Relaxed point defects in Bi4GeS7 (P-3m1)

Each is one defect in a periodic cell, named by the atoms that it adds and removes. Nearby atoms may have rearranged, and its site needn't be the most stable one. Unless it was free, the lattice is the bulk crystal's, which may come from another functional.

One interstitial Ge atom (Bi28Ge8S49), loosely relaxed in r2SCAN+rVV10:
85
Lattice="7.9678 6.9003 0 9.9598 -3.4502 0 1.992 3.4502 -21.8747" pbc="T T T"
Ge 12.06 6.829 -21.865
Ge 15.848 6.96 -21.804
S 7.955 4.481 -20.512
S 12.073 4.617 -20.502
S 15.906 4.73 -20.459
S 10.33 7.876 -20.46
S 13.968 7.974 -20.549
S 9.718 1.255 -20.428
S 4.362 4.448 -20.442
Ge 2.944 2.942 -19.373
Bi 7.852 2.316 -18.566
Bi 13.931 5.71 -18.591
Bi 6.031 5.799 -18.561
Bi 9.996 5.753 -18.573
Bi 11.831 2.217 -18.497
Bi 17.954 5.906 -18.408
S 13.943 3.376 -17.198
S 9.859 3.408 -17.148
S 15.901 6.9 -17.075
S 8.106 6.981 -17.132
S 11.92 6.529 -16.978
S 6.192 3.73 -16.933
Bi 3.883 2.358 -16.752
S 11.481 0.349 -16.598
S 5.92 1.195 -14.194
S 13.895 1.178 -14.18
S 11.898 4.593 -14.196
S 15.9 4.632 -14.231
S 7.957 4.659 -14.188
S 9.92 8.099 -14.168
S 9.825 1.24 -14.127
Bi 5.943 5.789 -12.764
Bi 13.893 5.761 -12.778
Bi 3.933 2.328 -12.678
Bi 11.89 2.335 -12.722
Bi 7.888 2.356 -12.694
Bi 9.915 5.771 -12.735
Bi 17.85 5.788 -12.739
S 7.913 0.016 -10.891
S 11.909 0.004 -10.865
S 9.917 3.478 -10.872
S 13.905 3.466 -10.888
S 7.932 6.921 -10.889
S 11.946 6.922 -10.875
S 5.891 3.506 -10.834
Bi 1.962 1.162 -9.009
Bi 5.936 1.178 -8.996
Bi 9.92 1.166 -9.007
Bi 13.904 1.166 -8.998
Bi 7.923 4.622 -8.985
Bi 11.921 4.612 -9.003
Bi 15.901 4.618 -9.019
S 9.932 -1.152 -7.574
S 7.948 2.311 -7.55
S 11.893 2.309 -7.562
S 9.931 5.743 -7.557
S 13.92 5.759 -7.563
S 3.942 2.295 -7.545
S 15.895 2.324 -7.546
S 6.011 3.466 -4.973
S 4.004 -0.07 -4.904
S 8.064 0.009 -4.947
S 11.975 0.037 -4.92
S 10.087 3.412 -4.892
S 13.903 3.489 -4.913
S 8.07 6.952 -4.942
Bi 2.021 1.126 -3.475
Bi 10.012 1.132 -3.458
Bi 13.988 1.146 -3.519
Bi 6.041 1.169 -3.489
Bi 8.011 4.59 -3.51
Bi 11.986 4.607 -3.451
Bi 15.98 4.641 -3.51
S 6.152 -1.106 -1.658
S 9.971 -1.284 -1.603
S 12.057 2.134 -1.597
S 7.904 2.347 -1.635
S 16.11 2.259 -1.627
S 4.192 2.354 -1.587
S 9.845 5.831 -1.614
Ge 7.976 6.894 -0.415
Ge 6.041 3.418 -0.308
Ge 7.818 -0.13 -0.056
Ge 12.045 0.227 -0.052
Ge 4.097 0.017 -0.029

One interstitial Ge atom (Bi28Ge8S49, charge +1, atomic moments summing to 0.6 μB), loosely relaxed in r2SCAN+rVV10:
85
Lattice="7.9678 6.9003 0 9.9598 -3.4502 0 1.992 3.4502 -21.8747" pbc="T T T"
S 9.94 1.196 -20.487
S 7.952 4.55 -20.518
S 15.91 4.641 -20.467
S 11.93 4.658 -20.507
S 3.996 4.389 -20.377
S 10.149 8.141 -20.365
S 13.753 8.158 -20.367
Ge 3.99 2.304 -19.355
Bi 7.967 2.289 -18.592
Bi 11.937 2.31 -18.579
Bi 13.928 5.732 -18.576
Bi 6.004 5.765 -18.573
Bi 9.946 5.76 -18.558
Bi 17.898 5.782 -18.581
S 9.945 3.451 -17.166
S 13.962 3.413 -17.141
S 15.907 6.883 -17.128
S 7.972 6.955 -17.124
S 11.609 0.223 -16.967
S 6.313 3.652 -16.973
S 11.929 6.526 -16.973
Bi 3.981 2.329 -16.537
S 13.927 1.122 -14.21
S 5.907 1.184 -14.201
S 9.885 1.207 -14.209
S 11.925 4.566 -14.211
S 15.91 4.626 -14.246
S 7.994 4.656 -14.209
S 9.963 8.105 -14.197
Bi 7.943 2.343 -12.755
Bi 11.905 2.303 -12.763
Bi 13.912 5.728 -12.777
Bi 5.987 5.78 -12.782
Bi 9.959 5.755 -12.755
Bi 17.87 5.789 -12.777
Bi 3.956 2.314 -12.627
S 7.943 0.012 -10.92
S 11.911 0.001 -10.872
S 5.947 3.487 -10.872
S 9.935 3.459 -10.934
S 13.916 3.461 -10.913
S 7.937 6.908 -10.925
S 11.949 6.903 -10.876
Bi 1.966 1.15 -9.015
Bi 5.958 1.162 -9.015
Bi 9.929 1.155 -9.013
Bi 13.917 1.164 -9.012
Bi 7.946 4.618 -9.009
Bi 11.934 4.604 -9.007
Bi 15.912 4.609 -9.046
S 9.928 -1.15 -7.581
S 3.953 2.292 -7.572
S 7.949 2.311 -7.565
S 11.915 2.299 -7.564
S 15.918 2.312 -7.574
S 9.941 5.746 -7.56
S 13.927 5.745 -7.579
S 3.983 0.011 -4.885
S 7.963 0.043 -4.91
S 11.918 0.06 -4.898
S 5.945 3.477 -4.917
S 9.946 3.506 -4.858
S 13.916 3.502 -4.879
S 7.969 6.974 -4.88
Bi 5.973 1.183 -3.476
Bi 9.949 1.177 -3.462
Bi 13.941 1.179 -3.504
Bi 7.969 4.643 -3.453
Bi 15.935 4.664 -3.455
Bi 1.973 1.181 -3.429
Bi 11.949 4.663 -3.432
S 9.983 -1.151 -1.561
S 5.977 -1.121 -1.552
S 9.881 5.822 -1.606
S 11.956 2.25 -1.517
S 4.062 2.367 -1.499
S 7.922 2.386 -1.544
S 15.873 2.36 -1.505
Ge 9.985 -3.375 -0.213
Ge 4.083 0.054 -0.135
Ge 11.942 0.222 -0.103
Ge 5.924 3.374 -0.15
Ge 9.878 3.375 -0.125
Ge 14.073 3.394 -0.109
Ge 7.924 -0.04 -0.047

One interstitial Ge atom (Bi28Ge8S49, charge +3, atomic moments summing to 0.7 μB), loosely relaxed in r2SCAN+rVV10:
85
Lattice="7.9678 6.9003 0 9.9598 -3.4502 0 1.992 3.4502 -21.8747" pbc="T T T"
Ge 9.995 3.631 -21.782
Ge 11.905 6.936 -21.742
S 8.138 4.502 -20.358
S 13.917 7.942 -20.381
S 10.076 8.072 -20.363
S 3.786 4.526 -20.344
S 11.819 4.651 -20.342
S 15.979 4.755 -20.348
S 9.96 1.182 -20.175
Bi 5.988 5.748 -18.995
Bi 11.922 2.2 -18.473
Bi 8.037 2.34 -18.477
Bi 10.01 5.682 -18.453
Bi 14.005 5.796 -18.456
Bi 17.875 5.8 -18.502
Bi 3.932 2.297 -18.445
S 14.161 3.324 -17.135
S 5.954 3.675 -17.085
S 7.739 6.764 -17.145
S 11.949 -0.031 -16.982
S 9.939 3.426 -16.98
S 11.983 6.876 -17.003
S 15.955 6.883 -17.001
Ge 5.964 5.753 -15.72
S 5.973 1.139 -14.27
S 11.921 4.62 -14.273
S 9.963 8.076 -14.282
S 9.952 1.159 -14.231
S 14.053 1.255 -14.182
S 15.942 4.463 -14.196
S 7.828 4.671 -14.175
Bi 4 2.28 -12.819
Bi 7.936 2.26 -12.783
Bi 11.909 2.345 -12.782
Bi 13.901 5.735 -12.819
Bi 17.966 5.747 -12.787
Bi 9.957 5.794 -12.815
Bi 5.965 5.753 -12.407
S 11.927 -0.021 -10.951
S 11.949 6.904 -11.026
S 7.956 0.013 -10.937
S 5.956 3.401 -10.883
S 9.974 3.445 -10.948
S 13.897 3.479 -10.868
S 8.004 6.909 -10.874
Bi 9.954 1.142 -9.095
Bi 5.98 1.126 -9.005
Bi 13.92 1.138 -8.995
Bi 1.993 1.16 -9.01
Bi 7.971 4.587 -8.997
Bi 11.923 4.598 -9.011
Bi 15.932 4.602 -8.999
S 9.977 -1.154 -7.598
S 3.983 2.291 -7.556
S 7.962 2.253 -7.595
S 11.93 2.309 -7.59
S 5.967 5.719 -7.578
S 9.934 5.742 -7.56
S 13.938 5.723 -7.568
S 4 0.003 -4.893
S 11.905 0.032 -4.894
S 6.021 3.441 -4.883
S 9.947 3.447 -4.905
S 7.904 6.942 -4.854
S 7.976 -0.028 -4.848
S 14.003 3.522 -4.846
Bi 1.991 1.191 -3.461
Bi 9.958 1.16 -3.464
Bi 7.97 4.59 -3.459
Bi 11.965 4.617 -3.474
Bi 5.963 1.134 -3.428
Bi 13.98 1.144 -3.441
Bi 15.952 4.601 -3.393
S 5.82 -1.127 -1.514
S 10.14 -1.097 -1.504
S 12.028 2.231 -1.5
S 15.896 2.172 -1.548
S 3.973 2.345 -1.526
S 7.888 2.332 -1.479
S 10.002 5.818 -1.462
Ge 4.049 -0.175 -0.167
Ge 11.941 -0.03 -0.231
Ge 6.042 3.548 -0.198
Ge 0.209 -0.02 -0.005
Ge 13.779 3.32 -0.05

One Bi vacancy (Bi27Ge7S49, charge -3), loosely relaxed in r2SCAN+rVV10:
83
Lattice="7.9678 6.9003 0 9.9598 -3.4502 0 1.992 3.4502 -21.8747" pbc="T T T"
Ge 9.892 3.378 -21.859
Ge 14.013 3.504 -21.766
Ge 8.042 6.844 -21.768
Ge 5.813 3.512 -21.733
Ge 12.112 6.708 -21.727
Ge 15.998 7.078 -21.72
S 9.811 1.164 -20.391
S 4.089 4.536 -20.386
S 7.997 4.609 -20.403
S 15.901 4.551 -20.379
S 12.078 4.665 -20.377
S 9.911 8.045 -20.402
S 13.965 8.021 -20.448
Bi 3.925 2.332 -18.395
Bi 8.051 2.317 -18.38
Bi 9.973 5.602 -18.407
Bi 13.957 5.654 -18.386
Bi 5.86 5.801 -18.407
Bi 18.06 5.791 -18.412
S 11.983 -0.006 -17.05
S 5.901 3.447 -16.979
S 9.941 3.421 -17.018
S 13.931 3.447 -17.035
S 11.952 6.837 -16.986
S 8.006 6.881 -17.037
S 16.011 6.926 -16.979
S 5.962 1.165 -14.312
S 9.956 1.173 -14.309
S 13.921 1.173 -14.31
S 7.946 4.623 -14.309
S 11.938 4.611 -14.314
S 15.934 4.623 -14.31
S 9.949 8.063 -14.307
Bi 3.969 2.309 -12.862
Bi 7.95 2.312 -12.865
Bi 11.937 2.31 -12.864
Bi 5.962 5.757 -12.861
Bi 9.945 5.761 -12.864
Bi 13.931 5.755 -12.865
Bi 17.913 5.758 -12.859
S 7.954 0.006 -10.975
S 11.945 0.004 -10.963
S 5.961 3.454 -10.974
S 9.938 3.453 -10.968
S 13.936 3.458 -10.964
S 7.955 6.904 -10.968
S 11.941 6.903 -10.977
Bi 1.979 1.146 -9.09
Bi 5.96 1.15 -9.093
Bi 9.945 1.151 -9.093
Bi 13.93 1.15 -9.091
Bi 7.952 4.599 -9.095
Bi 11.937 4.598 -9.098
Bi 15.919 4.598 -9.09
S 9.953 -1.16 -7.64
S 3.972 2.287 -7.641
S 7.953 2.291 -7.641
S 11.938 2.289 -7.647
S 5.961 5.746 -7.638
S 9.945 5.734 -7.646
S 13.928 5.742 -7.645
S 7.941 0.035 -4.858
S 8 6.901 -4.863
S 3.976 -0.024 -4.824
S 11.989 0.066 -4.831
S 5.961 3.49 -4.824
S 10.021 3.478 -4.819
S 13.883 3.48 -4.818
Bi 11.947 4.599 -3.361
Bi 15.963 4.625 -3.363
Bi 9.966 1.144 -3.336
Bi 13.938 1.145 -3.324
Bi 1.99 1.151 -3.343
Bi 5.995 1.163 -3.335
Bi 7.964 4.631 -3.341
S 9.926 -1.163 -1.565
S 6.129 -1.139 -1.527
S 11.871 2.228 -1.528
S 3.971 2.333 -1.541
S 7.923 2.279 -1.541
S 16.055 2.335 -1.543
S 9.886 5.867 -1.522
Ge 7.981 6.796 -0.034

One Bi vacancy (Bi27Ge7S49, charge -1), relaxed in r2SCAN+rVV10:
83
Lattice="7.9678 6.9003 0 9.9598 -3.4502 0 1.992 3.4502 -21.8747" pbc="T T T"
Ge 16.101 7.069 -21.785
Ge 5.854 3.637 -21.699
Ge 7.883 7.001 -21.745
S 9.89 1.096 -20.43
S 15.938 4.541 -20.445
S 4.076 4.604 -20.42
S 12.011 4.736 -20.441
S 9.84 8.001 -20.399
S 7.669 4.739 -20.227
S 14.244 8.161 -20.2
Bi 7.999 2.155 -18.474
Bi 3.86 2.395 -18.486
Bi 5.932 5.701 -18.474
Bi 13.855 5.651 -18.492
Bi 10.122 5.552 -18.446
Bi 18.034 5.687 -18.353
S 11.053 3.271 -17.297
S 5.927 3.398 -17.083
S 13.109 3.404 -17.147
S 11.942 6.897 -17.112
S 11.964 -0.085 -17.024
S 8.012 6.782 -17.041
S 15.931 6.867 -16.999
S 5.952 1.175 -14.257
S 9.954 1.192 -14.281
S 13.932 1.194 -14.281
S 7.994 4.597 -14.278
S 15.883 4.606 -14.297
S 11.923 4.676 -14.204
S 9.947 8.058 -14.249
Bi 3.967 2.325 -12.819
Bi 7.961 2.319 -12.814
Bi 11.94 2.33 -12.821
Bi 5.964 5.763 -12.837
Bi 9.94 5.777 -12.771
Bi 13.928 5.771 -12.793
Bi 17.904 5.77 -12.846
S 11.917 0.013 -10.951
S 7.973 0.012 -10.918
S 5.971 3.469 -10.938
S 9.939 3.454 -10.922
S 13.954 3.452 -10.945
S 7.931 6.937 -10.918
S 11.948 6.936 -10.925
Bi 1.979 1.168 -9.054
Bi 9.953 1.163 -9.053
Bi 13.936 1.161 -9.058
Bi 11.948 4.614 -9.064
Bi 5.973 1.164 -9.048
Bi 7.956 4.613 -9.046
Bi 15.925 4.613 -9.046
S 9.949 -1.143 -7.592
S 3.977 2.3 -7.607
S 7.968 2.315 -7.592
S 11.953 2.312 -7.612
S 5.952 5.747 -7.593
S 9.964 5.755 -7.611
S 13.917 5.76 -7.602
S 7.875 0.043 -4.862
S 11.995 0.04 -4.879
S 8.004 6.908 -4.894
S 3.999 0.025 -4.795
S 5.951 3.447 -4.839
S 10.029 3.522 -4.815
S 13.865 3.498 -4.834
Bi 1.978 1.135 -3.405
Bi 13.918 1.131 -3.412
Bi 5.983 1.168 -3.371
Bi 9.972 1.165 -3.395
Bi 7.987 4.64 -3.358
Bi 15.936 4.613 -3.431
Bi 11.95 4.584 -3.322
S 11.838 2.23 -1.565
S 9.835 5.858 -1.574
S 6.181 -1.154 -1.519
S 9.856 -1.127 -1.511
S 8.1 2.314 -1.517
S 16.016 2.335 -1.517
S 3.901 2.369 -1.519
Ge 8.045 -0.265 -0.095
Ge 7.976 6.715 -0.066
Ge 12.075 0.029 0.002
Ge 9.909 3.18 -0.042

One Bi vacancy (Bi27Ge7S49, charge +1), loosely relaxed in r2SCAN+rVV10:
83
Lattice="7.9678 6.9003 0 9.9598 -3.4502 0 1.992 3.4502 -21.8747" pbc="T T T"
Ge 9.833 3.375 -21.865
Ge 5.853 3.669 -21.841
Ge 7.887 6.831 -21.78
Ge 16.176 7.026 -21.836
S 9.859 1.144 -20.419
S 4.166 4.588 -20.386
S 7.911 4.599 -20.382
S 11.996 4.646 -20.408
S 16.043 4.599 -20.305
S 9.913 7.703 -20.19
S 14.154 8.11 -20.113
Bi 3.944 2.409 -18.528
Bi 5.903 5.738 -18.52
Bi 13.807 5.773 -18.528
Bi 17.836 5.763 -18.532
Bi 7.918 2.203 -18.437
Bi 9.883 5.799 -18.422
S 12.043 2.244 -17.918
S 5.928 3.403 -17.06
S 11.904 6.935 -17.065
S 12.011 0.378 -17.034
S 13.645 3.231 -17.046
S 15.917 6.838 -17.028
S 7.965 6.968 -17.029
S 5.969 1.158 -14.273
S 9.952 1.197 -14.302
S 7.992 4.597 -14.318
S 11.918 4.602 -14.305
S 15.9 4.593 -14.308
S 9.964 8.105 -14.3
S 13.96 1.158 -14.24
Bi 17.915 5.765 -12.857
Bi 3.982 2.302 -12.801
Bi 7.965 2.308 -12.825
Bi 11.942 2.311 -12.821
Bi 13.932 5.747 -12.837
Bi 5.984 5.755 -12.823
Bi 9.952 5.76 -12.846
S 7.958 -0.008 -10.966
S 11.928 -0.006 -10.958
S 13.961 3.437 -10.959
S 9.952 3.468 -10.961
S 7.974 6.922 -10.959
S 5.979 3.456 -10.941
S 11.953 6.896 -10.948
Bi 1.994 1.145 -9.077
Bi 5.979 1.144 -9.072
Bi 9.958 1.148 -9.078
Bi 13.944 1.143 -9.067
Bi 7.969 4.603 -9.069
Bi 11.954 4.596 -9.085
Bi 15.937 4.599 -9.079
S 9.964 -1.153 -7.616
S 3.991 2.278 -7.614
S 7.975 2.302 -7.613
S 11.945 2.289 -7.626
S 5.966 5.743 -7.611
S 9.973 5.733 -7.621
S 13.941 5.731 -7.625
S 7.925 0.017 -4.893
S 12.025 0.055 -4.865
S 8.012 6.888 -4.885
S 4.028 -0.052 -4.825
S 5.972 3.468 -4.819
S 10.027 3.501 -4.804
S 13.897 3.477 -4.806
Bi 15.932 4.629 -3.458
Bi 2.003 1.122 -3.432
Bi 5.988 1.147 -3.411
Bi 13.936 1.147 -3.391
Bi 9.985 1.165 -3.448
Bi 7.98 4.644 -3.364
Bi 11.943 4.607 -3.317
S 6.175 -1.154 -1.499
S 11.827 2.157 -1.515
S 3.978 2.305 -1.465
S 8.06 2.269 -1.474
S 9.872 5.888 -1.526
S 10 -1.203 -1.45
S 16.065 2.388 -1.442
Ge 9.991 -3.38 -0.185
Ge 11.824 0.068 -0.046
Ge 9.878 3.142 -0.015

One Bi vacancy (Bi27Ge7S49, charge +3), loosely relaxed in r2SCAN+rVV10:
83
Lattice="7.9678 6.9003 0 9.9598 -3.4502 0 1.992 3.4502 -21.8747" pbc="T T T"
Ge 19.617 6.995 -21.867
Ge 14.14 3.421 -21.791
Ge 16.036 7.159 -21.732
Ge 5.921 3.719 -21.561
Ge 7.795 7.06 -21.594
S 12.01 5.36 -20.611
S 9.93 1.08 -20.432
S 15.904 4.628 -20.371
S 4.123 4.766 -20.338
S 7.635 4.88 -20.116
S 9.696 8.016 -20.112
S 14.369 8.419 -20.101
Bi 13.824 6.015 -18.479
Bi 3.78 2.55 -18.437
Bi 9.965 5.948 -18.424
Bi 5.918 5.854 -18.342
Bi 7.923 2.364 -18.185
Bi 17.963 5.868 -18.243
S 12.944 3.535 -17.598
S 11.921 0.119 -16.981
S 5.884 3.515 -16.976
S 11.904 7.104 -17.043
S 8.017 6.911 -16.937
S 15.816 7.031 -16.867
S 11.315 3.721 -16.409
S 11.921 4.424 -14.537
S 5.998 1.12 -14.271
S 9.98 1.118 -14.305
S 3.974 4.527 -14.297
S 8.004 4.557 -14.327
S 15.926 4.562 -14.336
S 9.98 7.982 -14.306
Bi 8.005 2.276 -12.854
Bi 5.945 5.689 -12.873
Bi 17.961 5.681 -12.918
Bi 4 2.217 -12.823
Bi 11.96 2.165 -12.822
Bi 9.891 5.73 -12.819
Bi 14.063 5.755 -12.826
S 7.879 -0.141 -11.113
S 8.059 6.795 -11.075
S 11.943 -0.052 -11.007
S 5.987 3.397 -10.972
S 9.96 3.378 -10.958
S 13.992 3.363 -10.985
S 11.971 6.83 -10.943
Bi 2.028 1.068 -9.076
Bi 5.974 1.078 -9.108
Bi 9.99 1.075 -9.054
Bi 13.976 1.072 -9.115
Bi 8.002 4.504 -9.09
Bi 11.964 4.521 -9.132
Bi 15.93 4.501 -9.061
S 4.027 2.205 -7.652
S 13.969 5.639 -7.664
S 10.005 5.672 -7.654
S 9.968 -1.241 -7.625
S 7.987 2.234 -7.64
S 11.928 2.177 -7.647
S 5.977 5.672 -7.638
S 12.046 -0.195 -4.855
S 7.822 0.018 -4.931
S 13.868 3.427 -4.865
S 9.971 3.489 -4.859
S 3.959 0.026 -4.815
S 6.007 3.484 -4.838
S 8.045 6.894 -4.821
Bi 9.911 1.097 -3.6
Bi 2.012 1.126 -3.357
Bi 5.927 1.117 -3.444
Bi 13.977 1.09 -3.448
Bi 11.953 4.519 -3.39
Bi 7.966 4.627 -3.353
Bi 15.901 4.582 -3.43
S 11.816 2.228 -1.658
S 8.131 2.185 -1.606
S 9.799 -1.167 -1.476
S 6.166 -1.099 -1.51
S 3.917 2.439 -1.465
S 15.965 2.404 -1.486
S 9.968 5.194 -1.098
Ge 9.982 3.039 -0.606
Ge 7.985 -0.179 -0.161

One Bi vacancy (Bi27Ge7S49, charge -2, atomic moments summing to 0.7 μB), loosely relaxed in r2SCAN+rVV10:
83
Lattice="7.9678 6.9003 0 9.9598 -3.4502 0 1.992 3.4502 -21.8747" pbc="T T T"
Ge 14.088 3.476 -21.756
Ge 5.812 3.637 -21.82
Ge 8.127 6.831 -21.81
Ge 16.019 6.991 -21.786
Ge 12.282 6.658 -21.687
S 7.975 4.612 -20.451
S 13.9 7.933 -20.522
S 9.953 8.001 -20.494
S 9.716 1.14 -20.424
S 4.129 4.587 -20.41
S 15.897 4.563 -20.402
S 12.125 4.737 -20.391
Bi 3.928 2.324 -18.406
Bi 8.045 2.312 -18.405
Bi 9.966 5.638 -18.434
Bi 13.982 5.655 -18.357
Bi 5.858 5.784 -18.404
Bi 18.063 5.794 -18.433
S 11.988 -0.028 -17.076
S 9.925 3.414 -17.093
S 8.02 6.885 -17.06
S 5.876 3.441 -16.987
S 13.941 3.446 -17.036
S 11.939 6.844 -16.997
S 16.075 6.926 -16.981
S 5.972 1.168 -14.261
S 9.967 1.18 -14.261
S 13.93 1.173 -14.263
S 7.959 4.624 -14.269
S 11.941 4.616 -14.267
S 15.937 4.622 -14.266
S 9.957 8.073 -14.264
Bi 3.974 2.312 -12.814
Bi 7.966 2.315 -12.814
Bi 11.949 2.309 -12.813
Bi 5.969 5.755 -12.815
Bi 9.953 5.762 -12.817
Bi 13.938 5.752 -12.815
Bi 17.923 5.759 -12.814
S 7.96 0.005 -10.936
S 11.945 0.002 -10.926
S 5.973 3.453 -10.934
S 9.947 3.46 -10.929
S 13.951 3.456 -10.926
S 7.961 6.907 -10.933
S 11.948 6.904 -10.934
Bi 13.94 1.148 -9.062
Bi 1.987 1.151 -9.057
Bi 5.972 1.152 -9.056
Bi 9.957 1.151 -9.058
Bi 7.961 4.603 -9.059
Bi 11.948 4.599 -9.068
Bi 15.929 4.599 -9.056
S 9.96 -1.156 -7.599
S 3.978 2.285 -7.603
S 7.96 2.295 -7.599
S 11.947 2.286 -7.615
S 5.961 5.742 -7.603
S 9.96 5.731 -7.613
S 13.936 5.737 -7.608
S 3.975 -0.034 -4.852
S 7.921 0.063 -4.887
S 10 3.483 -4.856
S 7.99 6.904 -4.904
S 11.965 0.083 -4.839
S 5.876 3.518 -4.846
S 13.854 3.468 -4.847
Bi 1.965 1.162 -3.381
Bi 5.972 1.157 -3.354
Bi 13.931 1.165 -3.397
Bi 7.958 4.642 -3.385
Bi 11.916 4.605 -3.431
Bi 15.98 4.638 -3.404
Bi 9.913 1.14 -3.349
S 9.914 -1.176 -1.641
S 6.13 -1.118 -1.557
S 3.924 2.301 -1.553
S 7.906 2.291 -1.559
S 16.069 2.358 -1.57
S 11.755 2.27 -1.461
S 9.831 5.842 -1.549
Ge 7.984 6.746 -0.125
Ge 7.797 -0.107 -0.048

One Bi vacancy (Bi27Ge7S49, atomic moments summing to 0.6 μB), loosely relaxed in r2SCAN+rVV10:
83
Lattice="7.9678 6.9003 0 9.9598 -3.4502 0 1.992 3.4502 -21.8747" pbc="T T T"
Ge 14.063 3.47 -21.845
Ge 5.78 3.684 -21.785
Ge 16.137 7.066 -21.802
Ge 7.912 7.003 -21.745
S 12.016 4.716 -20.459
S 9.907 1.115 -20.413
S 15.953 4.536 -20.434
S 4.064 4.656 -20.412
S 9.831 7.939 -20.339
S 7.707 4.72 -20.224
S 14.225 8.097 -20.172
Bi 10.092 5.691 -18.558
Bi 7.946 2.157 -18.462
Bi 3.86 2.414 -18.479
Bi 6.018 5.709 -18.5
Bi 13.903 5.753 -18.547
Bi 18.026 5.722 -18.365
S 11.167 3.189 -17.426
S 13.093 3.345 -17.141
S 5.933 3.4 -17.082
S 8.043 6.799 -17.056
S 11.957 6.894 -17.132
S 11.968 -0.115 -17
S 15.899 6.861 -16.988
S 5.945 1.172 -14.255
S 9.948 1.198 -14.279
S 13.921 1.192 -14.267
S 7.978 4.602 -14.271
S 15.877 4.601 -14.296
S 11.912 4.652 -14.221
S 9.942 8.048 -14.246
Bi 3.962 2.316 -12.811
Bi 7.952 2.318 -12.809
Bi 11.93 2.329 -12.802
Bi 5.954 5.764 -12.824
Bi 9.929 5.773 -12.768
Bi 13.921 5.769 -12.794
Bi 17.9 5.766 -12.846
S 7.957 0 -10.932
S 11.907 0.006 -10.948
S 5.961 3.464 -10.933
S 9.929 3.452 -10.918
S 13.944 3.454 -10.94
S 7.938 6.931 -10.929
S 11.941 6.927 -10.927
Bi 1.976 1.162 -9.051
Bi 9.943 1.162 -9.05
Bi 13.93 1.159 -9.056
Bi 11.937 4.611 -9.062
Bi 5.963 1.16 -9.05
Bi 7.951 4.609 -9.042
Bi 15.913 4.61 -9.045
S 9.944 -1.148 -7.59
S 3.975 2.298 -7.604
S 7.956 2.311 -7.588
S 11.938 2.305 -7.61
S 5.945 5.745 -7.589
S 9.954 5.75 -7.603
S 13.914 5.751 -7.597
S 7.887 0.037 -4.854
S 12.014 0.051 -4.869
S 7.986 6.896 -4.887
S 4.01 0.017 -4.802
S 5.962 3.458 -4.814
S 10.018 3.516 -4.801
S 13.867 3.483 -4.818
Bi 1.989 1.131 -3.428
Bi 13.921 1.15 -3.407
Bi 5.985 1.157 -3.365
Bi 9.98 1.178 -3.404
Bi 7.982 4.638 -3.357
Bi 15.931 4.617 -3.431
Bi 11.95 4.595 -3.303
S 11.846 2.246 -1.556
S 6.16 -1.158 -1.496
S 9.865 -1.166 -1.477
S 3.889 2.315 -1.49
S 8.104 2.296 -1.506
S 16.033 2.347 -1.476
S 9.856 5.891 -1.542
Ge 8.053 -0.241 -0.09
Ge 9.932 3.165 -0.073
Ge 7.975 6.822 -0.102

One Bi vacancy (Bi27Ge7S49, charge +2, atomic moments summing to 0.7 μB), loosely relaxed in r2SCAN+rVV10:
83
Lattice="7.9678 6.9003 0 9.9598 -3.4502 0 1.992 3.4502 -21.8747" pbc="T T T"
Ge 16.233 7.037 -21.867
Ge 5.82 3.702 -21.844
Ge 7.898 6.808 -21.766
S 9.821 1.153 -20.375
S 4.145 4.591 -20.369
S 12.013 4.638 -20.397
S 7.878 4.636 -20.324
S 16.065 4.601 -20.271
S 9.936 7.693 -20.145
S 14.087 8.12 -20.037
Bi 4.008 2.39 -18.493
Bi 5.97 5.696 -18.533
Bi 17.853 5.737 -18.537
Bi 13.833 5.773 -18.521
Bi 7.939 2.18 -18.391
Bi 9.924 5.802 -18.38
S 12.085 2.235 -17.795
S 12.027 0.395 -16.961
S 13.681 3.211 -17.003
S 5.949 3.411 -17.022
S 15.914 6.812 -17.017
S 7.956 6.943 -17.026
S 11.957 6.956 -17.038
S 5.966 1.166 -14.285
S 9.955 1.185 -14.305
S 13.947 1.158 -14.251
S 7.982 4.596 -14.317
S 11.93 4.597 -14.307
S 15.898 4.592 -14.313
S 9.961 8.095 -14.316
Bi 9.949 5.752 -12.861
Bi 17.917 5.757 -12.859
Bi 3.979 2.298 -12.811
Bi 7.959 2.303 -12.834
Bi 11.938 2.307 -12.818
Bi 5.977 5.752 -12.828
Bi 13.933 5.752 -12.841
S 7.956 -0.01 -10.985
S 11.923 -0.009 -10.972
S 5.976 3.446 -10.957
S 13.963 3.436 -10.977
S 9.945 3.471 -10.976
S 7.975 6.917 -10.98
S 11.947 6.893 -10.962
Bi 1.995 1.144 -9.094
Bi 5.976 1.141 -9.088
Bi 9.955 1.144 -9.094
Bi 13.943 1.137 -9.081
Bi 7.968 4.6 -9.087
Bi 11.951 4.593 -9.102
Bi 15.936 4.597 -9.097
S 9.962 -1.157 -7.635
S 3.99 2.272 -7.629
S 7.966 2.301 -7.634
S 11.942 2.28 -7.644
S 5.961 5.74 -7.631
S 9.972 5.729 -7.641
S 13.94 5.725 -7.643
S 7.902 0.029 -4.916
S 12.02 0.07 -4.881
S 8.017 6.876 -4.905
S 4.014 -0.051 -4.832
S 5.954 3.493 -4.828
S 10.022 3.524 -4.804
S 13.862 3.497 -4.815
Bi 1.998 1.127 -3.463
Bi 9.979 1.168 -3.481
Bi 15.916 4.643 -3.493
Bi 5.98 1.16 -3.431
Bi 13.921 1.159 -3.396
Bi 7.973 4.653 -3.387
Bi 11.935 4.616 -3.316
S 6.212 -1.148 -1.509
S 8.044 2.229 -1.454
S 11.793 2.151 -1.517
S 3.978 2.309 -1.455
S 9.832 5.93 -1.514
S 9.97 -1.176 -1.434
S 16.048 2.427 -1.439
Ge 9.998 -3.362 -0.199
Ge 11.798 0.071 -0.05
Ge 7.888 -0.081 -0.031
Ge 9.871 3.105 -0.016
